Relaxed point defects in AlInP2 (Pmc21)

Each is one defect in a periodic cell, named by the atoms that it adds and removes. Nearby atoms may have rearranged, and its site needn't be the most stable one. Unless it was free, the lattice is the bulk crystal's, which may come from another functional.

One P vacancy (Al12In12P23, charge +3), relaxed in r2SCAN:
47
Lattice="0 6.9549 -6.5985 0 6.9549 6.5985 12.011 0 0" pbc="T T T"
P 0.006 9.371 -4.225
P 3.982 9.378 -4.231
P 8 9.411 -4.223
P 2.005 5.69 -4.025
P 6.035 5.71 -4.034
P 9.983 5.708 -4.033
Al 4.063 4.626 -3.346
Al 8.009 4.598 -3.296
Al 11.958 4.626 -3.345
In 6.036 8.125 -3.289
In 9.961 8.121 -3.287
In 1.997 8.153 -3.259
P 4.083 4.487 -0.957
P 11.948 4.486 -0.953
P 8.012 4.506 -0.936
P 4.029 11.468 -0.878
P 8.013 11.471 -0.941
P 11.996 11.47 -0.878
P 2.002 1.269 -0.674
P 6.02 1.253 -0.697
P 9.998 1.254 -0.696
P 2.003 8.239 -0.689
P 6.018 8.216 -0.737
P 9.999 8.213 -0.736
In 2.011 5.76 -0.579
Al 4.04 2.335 0.002
Al 11.978 2.335 0.006
Al 8.009 2.358 0.016
In 6.05 5.788 -0.026
In 9.976 5.784 -0.026
Al 4.041 9.271 -0.003
Al 8.01 9.307 -0.003
Al 11.976 9.271 -0.004
In 2.008 12.723 -0.014
In 6.056 12.733 0.031
In 9.969 12.734 0.032
P 4.071 9.384 2.36
P 8.005 9.394 2.365
P 11.933 9.384 2.359
P 6.058 5.758 2.534
P 9.961 5.754 2.533
Al 8.008 4.618 3.293
In 6.049 8.168 3.379
In 9.957 8.165 3.379
Al 4.524 4.346 3.478
Al 11.497 4.346 3.48
In 1.996 8.681 3.473

One P vacancy (Al12In12P23, charge -3), loosely relaxed in r2SCAN:
47
Lattice="0 6.9549 -6.5985 0 6.9549 6.5985 12.011 0 0" pbc="T T T"
P 8.011 9.39 -4.24
P 2.002 5.719 -3.992
P 5.949 5.716 -4.034
P 10.067 5.716 -4.036
Al 0.04 4.499 -3.319
Al 3.964 4.501 -3.317
Al 8.007 4.674 -3.336
In 2.001 8.212 -3.254
In 5.919 8.231 -3.309
In 10.098 8.231 -3.312
P 0.025 4.515 -0.964
P 3.978 4.515 -0.958
P 8.005 4.541 -0.956
P 0.02 11.461 -0.938
P 3.98 11.46 -0.939
P 8.008 11.497 -0.945
P 2.005 1.241 -0.733
P 5.994 1.268 -0.739
P 10.019 1.271 -0.742
P 2.006 8.128 -0.706
P 5.997 8.235 -0.733
P 10.024 8.232 -0.736
Al 0.038 2.369 -0.009
Al 3.968 2.37 -0.002
Al 8.008 2.353 -0.029
In 5.963 5.759 -0.025
In 10.048 5.755 -0.028
Al 0.054 9.29 0.045
Al 3.955 9.292 0.045
Al 8.011 9.318 -0.027
In 5.964 12.717 -0.01
In 10.048 12.72 -0.012
In 2 12.734 0.067
In 1.992 5.616 0.5
P 0.056 2.636 2.381
P 3.951 2.638 2.391
P 0.196 9.234 2.415
P 3.812 9.24 2.413
P 8.008 9.448 2.352
P 6.076 5.747 2.542
P 9.947 5.744 2.54
Al 0.09 4.97 3.232
Al 3.919 4.975 3.233
Al 8.012 4.627 3.268
In 2.014 7.115 3.342
In 5.954 8.208 3.259
In 10.059 8.208 3.253

One P vacancy (Al12In12P23, charge +1), relaxed in r2SCAN:
47
Lattice="0 6.9549 -6.5985 0 6.9549 6.5985 12.011 0 0" pbc="T T T"
P 3.878 9.343 -4.194
P 8.127 9.342 -4.186
P 1.97 5.732 -3.998
P 6.004 5.686 -4.023
P 10.041 5.734 -4
Al -0.001 4.597 -3.314
Al 3.99 4.632 -3.292
Al 8.021 4.632 -3.291
In 5.999 8.129 -3.286
In 1.63 8.24 -3.331
In 10.374 8.241 -3.324
P 0.003 4.548 -0.919
P 4.011 4.522 -0.921
P 8.004 4.521 -0.919
P -0.001 11.453 -0.859
P 4.014 11.481 -0.919
P 7.998 11.483 -0.919
P 2.039 1.208 -0.725
P 9.969 1.209 -0.726
P 6.006 1.275 -0.7
P 1.979 8.224 -0.738
P 6.005 8.215 -0.723
P 10.03 8.226 -0.734
Al 0 2.288 -0.475
Al 4.009 2.37 0.033
Al 8.003 2.37 0.039
In 2.026 5.784 -0.022
In 6.006 5.779 0.017
In 9.99 5.785 -0.024
Al 4 9.303 -0.014
Al 8.008 9.305 -0.015
In 6.005 12.734 0.025
Al 0.001 9.256 0.06
In 2.021 12.677 0.06
In 9.989 12.678 0.06
P 3.99 9.395 2.37
P 8.017 9.398 2.366
P 12.008 9.353 2.425
P 10.015 5.643 2.549
P 2.004 5.643 2.552
P 6.008 5.689 2.58
Al 4.016 4.57 3.306
Al 8 4.573 3.307
In 2.023 8.114 3.289
In 9.98 8.115 3.287
In 6.004 8.158 3.325
Al 0.003 4.82 3.444

One P vacancy (Al12In12P23, charge -1), relaxed in r2SCAN:
47
Lattice="0 6.9549 -6.5985 0 6.9549 6.5985 12.011 0 0" pbc="T T T"
P 3.82 9.309 -4.166
P 8.19 9.307 -4.159
P 1.998 5.641 -4.093
P 10.015 5.627 -4.094
P 6.005 5.687 -4.011
Al 0.004 4.575 -3.364
Al 3.998 4.59 -3.304
Al 8.015 4.584 -3.301
In 1.539 8.075 -3.288
In 10.463 8.058 -3.276
In 6.004 8.159 -3.292
P 0.001 11.4 -1.167
P 0.001 4.666 -1.004
P 3.994 4.519 -0.921
P 8.018 4.516 -0.917
P 4 11.507 -0.925
P 8.006 11.509 -0.924
P 6.004 1.287 -0.682
P 6.005 8.235 -0.711
P 2.009 8.253 -0.731
P 10 8.254 -0.723
P 1.897 1.342 -0.604
P 10.111 1.34 -0.601
In 1.927 12.717 -0.065
In 10.08 12.714 -0.066
In 2.02 5.836 -0.002
In 6.005 5.768 0.002
In 9.991 5.836 -0.001
Al 0 9.319 -0.009
Al 3.995 9.327 0.009
Al 8.012 9.329 0.009
In 6.002 12.743 0.028
Al 3.963 2.349 0.053
Al 8.046 2.348 0.059
Al 0.002 2.72 0.318
P 8.011 9.348 2.4
P 3.996 9.354 2.401
P 12.008 9.357 2.364
P 6.008 5.631 2.574
P 2.008 5.705 2.559
P 10.013 5.706 2.558
Al 0.005 4.402 2.852
Al 3.975 4.557 3.285
Al 8.042 4.559 3.286
In 6.001 8.099 3.335
In 1.959 8.155 3.406
In 10.047 8.155 3.408

One P vacancy (Al12In12P23, charge +2, atomic moments summing to 0.3 μB), relaxed in r2SCAN:
47
Lattice="0 6.9549 -6.5985 0 6.9549 6.5985 12.011 0 0" pbc="T T T"
P 0.019 9.392 -4.241
P 3.981 9.393 -4.244
P 8.005 9.401 -4.223
P 2.003 5.7 -4.014
P 5.997 5.696 -4.022
P 10.021 5.698 -4.025
Al 0 4.601 -3.307
Al 4.006 4.599 -3.308
Al 8.01 4.619 -3.307
In 2.001 8.148 -3.264
In 6.019 8.133 -3.293
In 9.991 8.134 -3.293
P 4.047 4.516 -0.916
P 8.008 4.521 -0.939
P 11.969 4.514 -0.914
P 4.011 11.487 -0.888
P 8.009 11.488 -0.928
P 12.008 11.486 -0.889
P 2.003 1.248 -0.743
P 6.017 1.268 -0.712
P 10.002 1.269 -0.712
P 6.016 8.227 -0.738
P 10.003 8.226 -0.739
P 2.005 8.269 -0.696
In 2.002 5.803 -0.344
Al 4.014 2.333 -0.024
Al 12.006 2.332 -0.021
Al 8.009 2.366 0.009
In 6.04 5.793 -0.017
In 9.975 5.794 -0.015
Al 4.045 9.298 0.019
Al 8.01 9.318 -0.005
Al 11.974 9.297 0.018
In 2.003 12.749 0.025
In 6.033 12.745 0.03
In 9.984 12.745 0.026
P 4.011 9.366 2.38
P 8.008 9.408 2.364
P 12 9.37 2.379
P 6.061 5.757 2.544
P 9.958 5.755 2.545
Al 8.008 4.607 3.306
In 1.998 8.133 3.284
In 6.029 8.19 3.345
In 9.985 8.187 3.345
Al 4.396 4.432 3.432
Al 11.631 4.438 3.43

One P vacancy (Al12In12P23, charge -2, atomic moments summing to 0.5 μB), relaxed in r2SCAN:
47
Lattice="0 6.9549 -6.5985 0 6.9549 6.5985 12.011 0 0" pbc="T T T"
P 3.901 9.323 -4.172
P 8.112 9.328 -4.181
P 1.982 5.726 -4.063
P 10.013 5.671 -4.082
P 6.005 5.685 -4.004
Al 0.002 4.611 -3.353
In 10.447 8.207 -3.396
Al 3.968 4.622 -3.305
Al 8.033 4.592 -3.31
In 6.008 8.169 -3.289
In 1.563 8.268 -3.314
P 0.004 11.376 -1.147
P 0 4.627 -0.99
P 3.99 4.518 -0.922
P 8.021 4.515 -0.924
P 3.998 11.499 -0.919
P 8.008 11.498 -0.932
P 10.002 8.237 -0.76
P 5.997 1.274 -0.696
P 2.014 8.233 -0.709
P 6.004 8.23 -0.702
P 1.888 1.343 -0.592
P 10.094 1.327 -0.623
In 10.084 12.703 -0.056
Al 8.031 2.345 0.048
In 2.009 5.82 0.018
In 6.005 5.761 0.001
In 10.004 5.828 0.005
Al 3.985 9.315 0.024
Al 8.03 9.311 0.004
Al 12.009 9.293 0.004
In 1.923 12.713 -0.042
In 6.005 12.731 0.031
Al 3.967 2.346 0.055
Al 11.969 2.688 0.373
P 3.978 9.377 2.413
P 8.02 9.351 2.393
P 12.005 9.371 2.381
P 10.067 5.629 2.564
P 1.994 5.664 2.577
P 6.013 5.658 2.575
Al 0.05 4.206 2.843
Al 3.994 4.56 3.283
Al 8.04 4.564 3.272
In 5.996 8.125 3.323
In 1.953 8.13 3.41
In 10.048 8.105 3.387

One Al vacancy (Al11In12P24, charge -3), relaxed in r2SCAN:
47
Lattice="0 6.9549 -6.5985 0 6.9549 6.5985 12.011 0 0" pbc="T T T"
P 3.986 9.377 -4.244
P 8.026 9.377 -4.244
P 2.01 5.719 -4.036
P 6.008 5.699 -4.04
P 10.006 5.718 -4.032
Al 3.989 4.62 -3.297
Al 8.026 4.619 -3.297
In 1.896 8.201 -3.291
In 6.005 8.165 -3.309
In 10.111 8.201 -3.287
Al 0.004 4.638 -3.233
P 0.002 4.369 -0.914
P 3.99 4.509 -0.92
P 8.024 4.508 -0.92
P -0.001 11.52 -0.871
P 4.001 11.461 -0.94
P 8.012 11.46 -0.941
P 1.937 1.326 -0.691
P 6.01 1.276 -0.719
P 10.086 1.327 -0.688
P 2.007 8.22 -0.706
P 6.009 8.2 -0.731
P 10.01 8.217 -0.703
Al 3.947 2.281 -0.051
Al 8.074 2.28 -0.05
In 1.892 5.724 -0.04
In 6.007 5.736 -0.005
In 10.12 5.721 -0.036
Al 0.003 9.333 0.032
Al 4 9.299 -0.002
Al 8.018 9.298 -0.002
In 6.007 12.722 -0.025
In 2.025 12.837 -0.018
In 9.984 12.837 -0.015
P 12.009 2.456 2.253
P 0.002 9.395 2.402
P 3.995 9.395 2.37
P 8.017 9.394 2.37
P 1.98 5.687 2.556
P 6.007 5.697 2.569
P 10.034 5.688 2.561
Al 0.002 4.508 3.338
Al 3.98 4.6 3.274
Al 8.034 4.599 3.274
In 6.005 8.162 3.319
In 2.005 8.124 3.409
In 10.008 8.127 3.411

One Al vacancy (Al11In12P24, charge -2, atomic moments summing to 0.5 μB), relaxed in r2SCAN:
47
Lattice="0 6.9549 -6.5985 0 6.9549 6.5985 12.011 0 0" pbc="T T T"
P 3.986 9.379 -4.232
P 8.026 9.378 -4.233
P 2.005 5.723 -4.024
P 6.009 5.702 -4.038
P 10.009 5.724 -4.024
Al 0.001 4.603 -3.308
Al 3.996 4.622 -3.301
Al 8.02 4.62 -3.302
In 1.897 8.206 -3.292
In 6.006 8.164 -3.304
In 10.112 8.207 -3.29
P 0.002 4.395 -0.958
P 4.014 4.515 -0.922
P 8.001 4.512 -0.923
P -0.001 11.506 -0.876
P 3.974 11.477 -0.927
P 8.039 11.476 -0.929
P 6.012 1.256 -0.722
P 1.965 1.359 -0.713
P 10.07 1.362 -0.705
P 1.998 8.185 -0.71
P 6.008 8.224 -0.73
P 10.018 8.185 -0.71
Al 3.981 2.304 -0.032
Al 8.046 2.3 -0.033
In 1.943 5.694 0.002
In 10.071 5.692 -0.003
In 6.008 5.768 0.008
Al 0.002 9.306 0.018
Al 3.988 9.298 0
Al 8.029 9.297 0
In 6.007 12.703 -0.017
In 1.994 12.841 -0.003
In 10.016 12.842 -0.001
P 0.001 2.454 2.24
P 3.998 9.397 2.37
P 8.011 9.396 2.369
P 12.01 9.366 2.381
P 1.98 5.681 2.576
P 6.006 5.695 2.576
P 10.03 5.685 2.574
Al 12.009 4.505 3.335
Al 3.985 4.6 3.286
Al 8.028 4.599 3.285
In 6.004 8.158 3.317
In 2.01 8.132 3.38
In 9.996 8.132 3.386

One In vacancy (Al12In11P24, charge -3), relaxed in r2SCAN:
47
Lattice="0 6.9549 -6.5985 0 6.9549 6.5985 12.011 0 0" pbc="T T T"
P 0.013 9.398 -4.234
P 3.981 9.399 -4.234
P 8.004 9.384 -4.228
P 2 5.693 -4.025
P 5.991 5.684 -4.005
P 10.018 5.685 -4.004
Al 8.005 4.609 -3.276
In 5.969 8.155 -3.279
In 10.036 8.155 -3.277
Al 0.021 4.572 -3.198
Al 3.979 4.572 -3.198
In 1.997 8.148 -3.174
P 0.215 4.597 -0.875
P 3.783 4.598 -0.876
P 8.004 4.565 -0.902
P 4.019 11.49 -0.915
P 8.005 11.461 -0.931
P 11.987 11.489 -0.914
P 1.999 1.263 -0.735
P 5.997 1.275 -0.724
P 10.013 1.275 -0.726
P 2.001 8.105 -0.663
P 5.978 8.211 -0.711
P 10.033 8.209 -0.71
Al 0.019 2.445 -0.044
Al 3.979 2.445 -0.044
Al 8.006 2.372 -0.024
In 5.856 5.704 -0.04
In 10.151 5.701 -0.039
Al 0.095 9.291 -0.031
Al 3.906 9.292 -0.031
Al 8.006 9.271 -0.011
In 1.997 12.733 0.019
In 6.003 12.732 0.023
In 10.003 12.733 0.024
P 1.999 5.665 2.408
P 0.027 9.389 2.364
P 3.968 9.387 2.365
P 8.002 9.383 2.376
P 5.979 5.68 2.563
P 10.03 5.681 2.563
Al 0.094 4.642 3.293
Al 3.903 4.643 3.292
Al 8.005 4.623 3.278
In 1.997 8.009 3.275
In 5.966 8.136 3.295
In 10.039 8.138 3.293

One In vacancy (Al12In11P24, charge -2, atomic moments summing to 0.5 μB), relaxed in r2SCAN:
47
Lattice="0 6.9549 -6.5985 0 6.9549 6.5985 12.011 0 0" pbc="T T T"
P 0.019 9.401 -4.218
P 3.983 9.394 -4.223
P 8.002 9.387 -4.215
P 2.004 5.72 -4.04
P 5.987 5.685 -3.995
P 10.012 5.693 -4.002
Al 0.035 4.586 -3.29
Al 8 4.607 -3.276
In 5.97 8.153 -3.273
In 10.032 8.161 -3.281
Al 3.959 4.572 -3.25
In 2 8.163 -3.16
P 0.139 4.535 -0.934
P 3.813 4.542 -0.905
P 8.004 4.574 -0.893
P 4.02 11.479 -0.916
P 8.006 11.48 -0.924
P 11.984 11.495 -0.918
P 2.016 1.235 -0.75
P 6.016 1.278 -0.719
P 10.029 1.302 -0.724
P 1.982 8.085 -0.656
P 5.972 8.226 -0.708
P 10.03 8.239 -0.716
Al 0.066 2.377 -0.001
Al 3.983 2.388 -0.019
Al 8.016 2.381 -0.003
In 5.855 5.751 0
In 10.128 5.776 0.005
Al 0.094 9.298 -0.037
Al 3.895 9.281 -0.028
Al 8 9.29 -0.001
In 2.002 12.714 0.004
In 5.996 12.73 0.029
In 10.01 12.746 0.02
P 2.004 5.655 2.385
P 0.031 9.381 2.356
P 3.966 9.377 2.363
P 7.999 9.385 2.384
P 5.975 5.681 2.579
P 10.037 5.689 2.582
Al 0.101 4.647 3.292
Al 3.9 4.638 3.295
Al 8.004 4.625 3.285
In 1.998 7.996 3.255
In 5.967 8.138 3.301
In 10.037 8.15 3.296

One interstitial P atom (Al12In12P25, charge +1), loosely relaxed in r2SCAN:
49
Lattice="0 6.9549 -6.5985 0 6.9549 6.5985 12.011 0 0" pbc="T T T"
P 0.047 9.357 -4.277
P 7.953 9.35 -4.264
P 4.002 9.396 -4.216
P 10.009 5.569 -4.064
P 2.003 5.694 -4.011
P 6.002 5.693 -4.01
Al 0.037 4.588 -3.28
Al 4.002 4.596 -3.28
Al 7.97 4.587 -3.279
In 10.005 7.895 -3.168
In 2.069 8.099 -3.206
In 5.931 8.097 -3.201
P 4.001 4.519 -0.911
P 8.007 4.538 -0.907
P 12.008 4.541 -0.909
P 0.02 11.485 -0.892
P 4.006 11.477 -0.9
P 7.986 11.486 -0.892
P 2.017 1.254 -0.728
P 5.99 1.254 -0.73
P 10.009 1.276 -0.703
P 2.015 8.206 -0.681
P 5.993 8.206 -0.677
P 10.011 8.243 -0.69
Al 0.022 2.35 -0.046
Al 4.003 2.346 0
Al 7.987 2.348 -0.038
In 2.01 5.755 0.032
In 5.993 5.754 0.029
In 10.006 5.792 0.016
Al 0.021 9.311 0.004
Al 4.006 9.314 0.031
Al 7.989 9.312 0.004
In 2.016 12.737 0.031
In 5.992 12.738 0.034
In 10.008 12.729 -0.033
P 0.059 9.396 2.375
P 4.003 9.391 2.392
P 7.946 9.396 2.375
P 10.013 3.442 2.457
P 2.028 5.692 2.588
P 5.983 5.692 2.582
P 10.007 5.854 2.569
Al 4.007 4.598 3.333
In 2.028 8.129 3.328
In 5.977 8.125 3.325
In 10.007 8.326 3.343
Al 0.054 4.67 3.376
Al 7.96 4.665 3.377

One interstitial P atom (Al12In12P25, charge +3), loosely relaxed in r2SCAN:
49
Lattice="0 6.9549 -6.5985 0 6.9549 6.5985 12.011 0 0" pbc="T T T"
P 0.043 9.43 -4.244
P 7.996 9.409 -4.232
P 1.987 5.604 -4.05
P 5.979 5.682 -4.031
P 10.007 5.695 -4.035
Al 4.009 4.582 -3.287
Al 7.995 4.612 -3.287
Al 11.972 4.589 -3.289
In 1.988 7.935 -3.171
In 6.11 8.052 -3.201
In 9.873 8.061 -3.194
P 4.004 4.549 -0.913
P 7.993 4.535 -0.924
P 11.986 4.55 -0.915
P 4.017 11.499 -0.886
P 7.996 11.489 -0.913
P 11.976 11.501 -0.887
P 1.99 1.244 -0.682
P 6.022 1.262 -0.718
P 9.971 1.263 -0.726
P 5.997 8.224 -0.694
P 9.989 8.224 -0.689
P 1.987 8.304 -0.692
Al 4.042 2.35 -0.074
Al 11.953 2.349 -0.077
In 1.99 5.862 -0.111
Al 7.997 2.37 -0.014
In 6.016 5.776 0.018
In 9.972 5.774 0.015
Al 4.025 9.329 0.005
Al 7.994 9.335 0.015
Al 11.961 9.331 0.005
In 1.991 12.699 -0.004
In 6.023 12.746 0.019
In 9.967 12.749 0.016
P 1.985 3.465 1.679
P 3.931 2.481 2.352
P 4.028 9.36 2.377
P 7.992 9.412 2.376
P 11.954 9.369 2.375
P 1.993 5.563 2.541
P 6.044 5.729 2.567
P 9.955 5.722 2.562
Al 7.999 4.617 3.332
In 9.949 8.146 3.33
In 6.036 8.152 3.337
Al 4.137 4.667 3.384
Al 11.863 4.664 3.384
In 1.982 8.349 3.384

One interstitial P atom (Al12In12P25, charge -1), loosely relaxed in r2SCAN:
49
Lattice="0 6.9549 -6.5985 0 6.9549 6.5985 12.011 0 0" pbc="T T T"
P 11.998 8.139 -4.431
P 3.931 9.332 -4.174
P 8.041 9.406 -4.207
P 2.133 5.465 -4.067
P 9.9 5.588 -4.035
P 6.011 5.713 -3.99
Al 11.994 4.665 -3.401
Al 4.099 4.517 -3.259
Al 7.946 4.544 -3.275
In 6.006 8.183 -3.294
In 2.112 7.835 -3.159
In 9.891 8.02 -3.183
P 11.98 4.631 -1.065
P 3.989 4.522 -0.878
P 7.973 4.541 -0.898
P 3.983 11.481 -0.927
P 7.996 11.505 -0.901
P 11.978 11.541 -0.906
P 1.99 1.3 -0.773
P 5.979 1.26 -0.673
P 9.993 1.348 -0.734
P 2.001 8.223 -0.67
P 6.003 8.223 -0.725
P 9.967 8.239 -0.671
Al 0.016 2.468 -0.053
Al 3.954 2.346 0.047
Al 7.986 2.372 0.016
In 5.982 5.786 0.045
In 10.003 5.771 0.022
Al 4.014 9.318 0.004
Al 7.972 9.333 0.032
Al 11.992 9.34 -0.029
In 5.975 12.714 0.047
In 1.998 12.78 0.004
In 9.986 12.818 0.036
In 1.95 5.743 0.059
P 0.747 3.239 1.992
P 11.985 9.419 2.342
P 7.92 9.349 2.399
P 4.109 9.358 2.37
P 5.971 5.614 2.598
P 9.933 5.781 2.587
P 2.035 5.88 2.611
Al 3.922 4.581 3.303
Al 7.994 4.604 3.329
Al 11.985 4.874 3.345
In 9.975 8.222 3.313
In 2.04 8.293 3.287
In 5.99 8.028 3.37

One interstitial P atom (Al12In12P25, charge -3), relaxed in r2SCAN:
49
Lattice="0 6.9549 -6.5985 0 6.9549 6.5985 12.011 0 0" pbc="T T T"
P 8.019 7.001 -4.81
P 4.062 9.349 -4.2
P 11.948 9.346 -4.201
P 1.997 5.693 -4.031
P 5.677 5.483 -3.868
P 10.338 5.472 -3.856
Al 8.009 4.904 -3.466
In 6.162 8.106 -3.383
In 9.844 8.117 -3.385
In 2.001 8.14 -3.304
Al 0.215 4.434 -3.217
Al 3.789 4.445 -3.225
P 8.009 4.459 -1.011
P 3.961 4.476 -0.86
P 11.964 11.447 -0.92
P 4.065 11.45 -0.914
P 8.014 11.542 -0.916
P 0.049 4.471 -0.85
P 6.029 8.193 -0.776
P 9.992 8.195 -0.778
P 2 1.179 -0.693
P 5.979 1.276 -0.745
P 10.034 1.269 -0.741
P 2.004 8.174 -0.74
Al 8.012 9.338 -0.058
Al 0.003 2.299 0.029
Al 4.001 2.306 0.028
In 6.058 5.73 -0.027
In 9.961 5.732 -0.035
Al 4.017 9.267 -0.03
Al 12.007 9.267 -0.034
In 2.006 12.613 0.007
In 2.007 5.743 0.084
Al 8.005 2.234 0.211
In 9.988 12.745 0.213
In 6.044 12.757 0.206
P 0.135 9.298 2.345
P 3.873 9.3 2.35
P 8.015 9.558 2.322
P 7.994 2.949 2.467
P 2.01 5.537 2.627
P 5.953 5.888 2.566
P 10.075 5.881 2.56
Al 4.091 4.573 3.315
Al 11.942 4.57 3.314
In 2.003 7.943 3.344
In 6.002 8.341 3.297
In 10.021 8.335 3.301
Al 8.017 4.992 3.351

One interstitial P atom (Al12In12P25, charge +2, atomic moments summing to 0.5 μB), loosely relaxed in r2SCAN:
49
Lattice="0 6.9549 -6.5985 0 6.9549 6.5985 12.011 0 0" pbc="T T T"
P 4.003 9.405 -4.211
P 8.028 9.396 -4.199
P 11.985 9.401 -4.212
P 10.009 5.594 -4.024
P 1.993 5.679 -4.013
P 6.012 5.685 -4.009
Al 0.025 4.576 -3.271
Al 4.003 4.6 -3.271
Al 7.979 4.578 -3.272
In 10.003 7.942 -3.161
In 2.104 8.068 -3.205
In 5.905 8.075 -3.199
P 0.012 4.541 -0.901
P 4.004 4.524 -0.906
P 7.994 4.539 -0.9
P 0.02 11.488 -0.87
P 4.003 11.482 -0.889
P 7.983 11.489 -0.866
P 10.011 1.236 -0.698
P 2.017 1.265 -0.699
P 5.995 1.264 -0.698
P 2.009 8.214 -0.685
P 5.996 8.212 -0.677
P 10.009 8.283 -0.668
In 10.007 5.833 -0.067
Al 0.019 2.349 -0.032
Al 7.996 2.348 -0.026
Al 4.005 2.358 0.009
In 2.021 5.765 0.035
In 5.986 5.764 0.037
Al 0.035 9.318 0.025
Al 4.004 9.32 0.036
Al 7.971 9.319 0.025
In 2.023 12.744 0.037
In 5.98 12.745 0.042
In 10.008 12.705 0.016
P 10.014 3.477 1.817
P 0.046 9.367 2.392
P 4.004 9.395 2.399
P 7.957 9.37 2.392
P 10.006 5.649 2.594
P 2.041 5.713 2.591
P 5.966 5.709 2.588
In 10.005 8.283 3.348
Al 4.004 4.607 3.351
Al 0.112 4.66 3.397
Al 7.897 4.655 3.401
In 2.037 8.141 3.356
In 5.971 8.137 3.354

One interstitial P atom (Al12In12P25, charge -2, atomic moments summing to 0.5 μB), loosely relaxed in r2SCAN:
49
Lattice="0 6.9549 -6.5985 0 6.9549 6.5985 12.011 0 0" pbc="T T T"
P 7.994 6.862 -4.74
P 4.057 9.368 -4.207
P 11.965 9.363 -4.204
P 2.003 5.734 -4.041
P 5.712 5.53 -3.909
P 10.309 5.531 -3.903
Al 8.01 4.835 -3.425
In 6.134 8.129 -3.333
In 9.887 8.118 -3.332
In 2.009 8.171 -3.289
Al 0.209 4.507 -3.229
Al 3.799 4.507 -3.24
P 8.008 4.457 -0.992
P 0.038 4.481 -0.866
P 3.966 4.485 -0.877
P 4.03 11.444 -0.93
P 11.983 11.444 -0.932
P 8.008 11.519 -0.922
P 6.022 8.193 -0.75
P 2 1.202 -0.702
P 5.981 1.255 -0.731
P 10.032 1.253 -0.724
P 2.005 8.181 -0.729
P 9.999 8.194 -0.747
Al 0.005 2.31 0.027
Al 4 2.314 0.022
In 6.048 5.729 -0.028
In 9.966 5.731 -0.025
Al 0.002 9.276 -0.016
Al 4.009 9.273 -0.015
Al 8.011 9.324 -0.039
In 1.999 12.645 -0.001
In 2.005 5.749 0.067
In 6.007 12.717 0.138
In 10.005 12.714 0.145
Al 8.005 2.223 0.176
P 8.015 9.523 2.338
P 0.101 9.343 2.365
P 3.912 9.338 2.365
P 8.016 2.849 2.462
P 2.009 5.591 2.611
P 5.965 5.847 2.561
P 10.069 5.853 2.562
Al 4.065 4.592 3.302
Al 11.965 4.588 3.303
Al 8.021 4.929 3.336
In 2.004 8.004 3.336
In 6.009 8.295 3.309
In 10.02 8.296 3.315

One interstitial Al atom (Al13In12P24, charge +3), loosely relaxed in r2SCAN:
49
Lattice="0 6.9549 -6.5985 0 6.9549 6.5985 12.011 0 0" pbc="T T T"
P 3.968 9.411 -4.248
P 1.969 5.688 -4.026
P 6.004 5.683 -4.012
P 9.991 5.658 -4.002
Al 3.984 4.608 -3.302
Al 7.995 4.587 -3.267
Al 11.997 4.594 -3.284
In 2.048 8.091 -3.27
In 5.881 8.084 -3.262
In 9.974 8.041 -3.229
P 3.997 4.544 -0.938
P 8.03 4.517 -0.857
P 11.988 4.534 -0.888
P 3.986 11.476 -0.932
P 7.99 11.528 -0.898
P 11.992 11.533 -0.906
P 2.041 1.229 -0.767
P 5.903 1.219 -0.766
P 9.981 1.316 -0.675
P 1.961 8.232 -0.738
P 5.999 8.229 -0.733
P 9.986 8.355 -0.723
Al 0.11 2.313 -0.095
Al 7.834 2.288 -0.091
In 10.026 5.975 -0.09
Al 3.975 2.381 -0.019
In 2.013 5.79 0.016
In 5.98 5.786 0.021
Al 3.979 9.315 -0.024
Al 0.016 9.368 0.011
Al 7.944 9.362 0.015
In 2.012 12.715 0.02
In 5.96 12.707 0.03
In 9.991 12.741 0.05
Al 9.945 3.471 1.293
P 8.019 2.478 2.339
P 11.915 2.49 2.322
P 3.973 9.408 2.34
P 7.949 9.381 2.385
P 12.009 9.382 2.378
P 9.983 5.637 2.549
P 2.001 5.711 2.559
P 5.957 5.709 2.563
Al 3.977 4.621 3.309
Al 0.046 4.666 3.347
In 2.009 8.142 3.28
In 5.933 8.14 3.28
In 9.979 8.247 3.31
Al 7.902 4.661 3.355

One interstitial Al atom (Al13In12P24, charge +2, atomic moments summing to 0.5 μB), loosely relaxed in r2SCAN:
49
Lattice="0 6.9549 -6.5985 0 6.9549 6.5985 12.011 0 0" pbc="T T T"
P 7.988 9.409 -4.25
P 11.973 9.414 -4.254
P 3.978 9.402 -4.237
P 1.974 5.69 -4.026
P 5.99 5.693 -4.022
P 9.987 5.659 -4.018
Al 3.981 4.606 -3.301
Al 7.977 4.598 -3.282
Al 12.001 4.598 -3.289
In 2.035 8.1 -3.26
In 5.911 8.102 -3.252
In 9.983 8.051 -3.24
P 3.984 4.535 -0.934
P 8.004 4.541 -0.887
P 11.983 4.546 -0.9
P 3.983 11.476 -0.929
P 7.976 11.524 -0.908
P 12 11.524 -0.911
P 2.031 1.243 -0.755
P 5.924 1.239 -0.761
P 9.983 1.303 -0.682
P 1.97 8.227 -0.722
P 5.989 8.227 -0.718
P 9.984 8.36 -0.732
Al 0.084 2.327 -0.079
Al 7.87 2.315 -0.081
In 9.998 5.962 -0.108
Al 3.979 2.375 -0.009
In 2.001 5.784 0.015
In 5.968 5.781 0.013
Al 3.979 9.314 -0.01
Al 0.015 9.361 0.009
Al 7.945 9.362 0.012
In 2.007 12.726 0.019
In 5.957 12.724 0.022
In 9.989 12.739 0.023
Al 9.969 3.454 1.325
P 3.974 9.404 2.353
P 7.961 9.388 2.382
P 12 9.384 2.38
P 9.987 5.651 2.533
P 2.004 5.711 2.563
P 5.959 5.708 2.561
Al 3.981 4.613 3.308
Al 0.047 4.651 3.335
Al 7.914 4.651 3.339
In 2.001 8.147 3.29
In 5.947 8.144 3.285
In 9.978 8.207 3.324
